Relaxed structures: I-42m Ag2BaGeS4(100) on P63/mmc InSe(0001)

1 cell of Ag2BaGeS4(100) on 4 of InSe(0001), with [010] along [1-100]; the film is strained by +2.4% and +0.6% in the plane and −1.6% along its normal. The learned potential PET-MAD placed the film on the substrate, for up to three pairs of terminations. DFT then relaxed up to 6 Å on each side of the interface, with the rest of the substrate held and the rest of the film rigid, and the same atoms of each slab alone.

The interface (14 Ag, 7 Ba, 7 Ge, 24 In, 28 S and 24 Se atoms), relaxed in r2SCAN+rVV10:
104
Lattice="0 6.9726 0 -8.0513 0 0 0 0 61.44" pbc="T T F"
Se -8.045 2.33 6.886
Se -4.019 2.33 6.886
Se -6.032 5.816 6.886
Se -2.006 5.816 6.886
In -6.033 1.17 8.155
In -2.007 1.17 8.155
In -8.045 4.656 8.155
In -4.02 4.656 8.155
In -6.038 1.162 10.953
In -2.013 1.162 10.953
In -4.026 4.648 10.953
In 0 4.648 10.953
Se -4.026 2.324 12.221
Se 0 2.324 12.221
Se -6.038 5.81 12.221
Se -2.013 5.81 12.221
Se -6.038 1.162 15.35
Se -2.013 1.162 15.35
Se -4.026 4.648 15.35
Se 0 4.648 15.35
In -4.026 2.324 16.618
In 0 2.324 16.618
In -6.038 5.81 16.618
In -2.013 5.81 16.618
In -4.026 2.324 19.409
In 0 2.324 19.409
In -6.038 5.81 19.409
In -2.013 5.81 19.409
Se -6.038 1.162 20.676
Se -2.013 1.162 20.676
Se -4.026 4.648 20.676
Se 0 4.648 20.676
Se -4.026 2.324 23.805
Se 0 2.324 23.805
Se -6.038 5.81 23.805
Se -2.013 5.81 23.805
In -6.045 1.158 25.069
In -2.006 1.164 25.073
In -0.003 4.646 25.074
In -4.024 4.66 25.068
In -6.03 1.142 27.848
In -4.005 4.665 27.849
In -1.996 1.158 27.863
In -0.01 4.648 27.868
Se -4.028 2.335 29.05
Se -6.042 5.783 29.122
Se -8.023 2.309 29.15
Se -2.006 5.826 29.159
S -5.061 0.765 31.849
S -2.36 3.375 31.84
Ge -3.712 2.076 33.013
Ba -7.742 2.088 33.097
Ag -2.297 5.456 33.166
Ag -5.144 5.672 33.19
S -2.424 0.707 34.28
S -4.999 3.446 34.283
S -0.929 4.227 35.196
S -6.503 6.909 35.199
Ag -5.914 2.095 36.453
Ag -1.513 2.068 36.451
Ge -7.741 5.567 36.456
Ba -3.713 5.566 36.523
S -6.48 4.265 37.74
S -0.95 6.869 37.741
S -4.957 0.751 38.54
S -2.474 3.408 38.54
Ba -7.743 2.08 39.807
Ge -3.716 2.08 39.813
Ag -5.768 5.566 39.83
Ag -1.653 5.572 39.829
S -2.454 0.779 41.092
S -4.976 3.383 41.092
S -0.932 4.238 41.892
S -6.499 6.894 41.891
Ag -5.679 2.086 43.18
Ag -1.742 2.08 43.181
Ge -7.742 5.566 43.164
Ba -3.717 5.567 43.158
S -6.48 4.265 44.443
S -0.95 6.869 44.444
S -4.957 0.751 45.243
S -2.474 3.408 45.243
Ba -7.743 2.08 46.51
Ge -3.716 2.08 46.516
Ag -5.768 5.566 46.533
Ag -1.653 5.572 46.532
S -2.454 0.779 47.795
S -4.976 3.383 47.796
S -0.932 4.238 48.595
S -6.499 6.894 48.594
Ba -3.717 5.568 49.802
Ag -5.717 2.047 49.933
Ag -1.715 2.123 49.931
Ge -7.742 5.566 49.873
S -6.483 4.237 51.123
S -0.951 6.898 51.118
S -4.952 0.686 52.076
S -2.486 3.472 52.078
Ba -7.749 2.073 53.13
Ag -5.135 5.388 53.158
Ag -2.293 5.745 53.155
Ge -3.722 2.081 53.39
S -2.329 0.826 54.553
S -5.117 3.335 54.553

The strained slab of I-42m Ag2BaGeS4(100) alone (14 Ag, 7 Ba, 7 Ge and 28 S atoms), relaxed in r2SCAN+rVV10:
56
Lattice="0 6.9726 0 -8.0513 0 0 0 0 35.84" pbc="T T F"
S -5.097 0.82 6.536
S -2.329 3.342 6.535
Ge -3.713 2.082 7.699
Ba -7.739 2.081 7.929
Ag -2.303 5.39 7.939
Ag -5.128 5.745 7.943
S -2.466 0.689 9.006
S -4.961 3.473 9.007
S -0.937 4.225 9.97
S -6.488 6.91 9.971
Ag -1.641 2.042 11.178
Ag -5.787 2.119 11.179
Ge -7.737 5.566 11.217
Ba -3.711 5.566 11.278
S -6.476 4.264 12.495
S -0.947 6.869 12.496
S -4.954 0.751 13.295
S -2.47 3.407 13.295
Ba -7.739 2.08 14.562
Ge -3.713 2.079 14.568
Ag -5.764 5.565 14.585
Ag -1.65 5.571 14.584
S -2.45 0.778 15.847
S -4.972 3.382 15.847
S -0.928 4.237 16.647
S -6.496 6.893 16.646
Ag -5.675 2.085 17.935
Ag -1.739 2.079 17.936
Ge -7.738 5.566 17.919
Ba -3.713 5.566 17.913
S -6.476 4.264 19.198
S -0.947 6.869 19.199
S -4.954 0.751 19.998
S -2.47 3.407 19.998
Ba -7.739 2.08 21.265
Ge -3.713 2.079 21.271
Ag -5.764 5.565 21.288
Ag -1.65 5.571 21.287
S -2.45 0.778 22.55
S -4.972 3.382 22.551
S -0.928 4.237 23.35
S -6.496 6.893 23.349
Ge -7.738 5.565 24.628
Ba -3.713 5.567 24.557
Ag -5.713 2.046 24.688
Ag -1.711 2.122 24.686
S -6.48 4.236 25.878
S -0.947 6.897 25.873
S -4.948 0.685 26.831
S -2.483 3.471 26.833
Ba -7.745 2.072 27.884
Ag -5.132 5.388 27.913
Ag -2.289 5.744 27.91
Ge -3.718 2.08 28.145
S -2.325 0.825 29.308
S -5.113 3.334 29.308
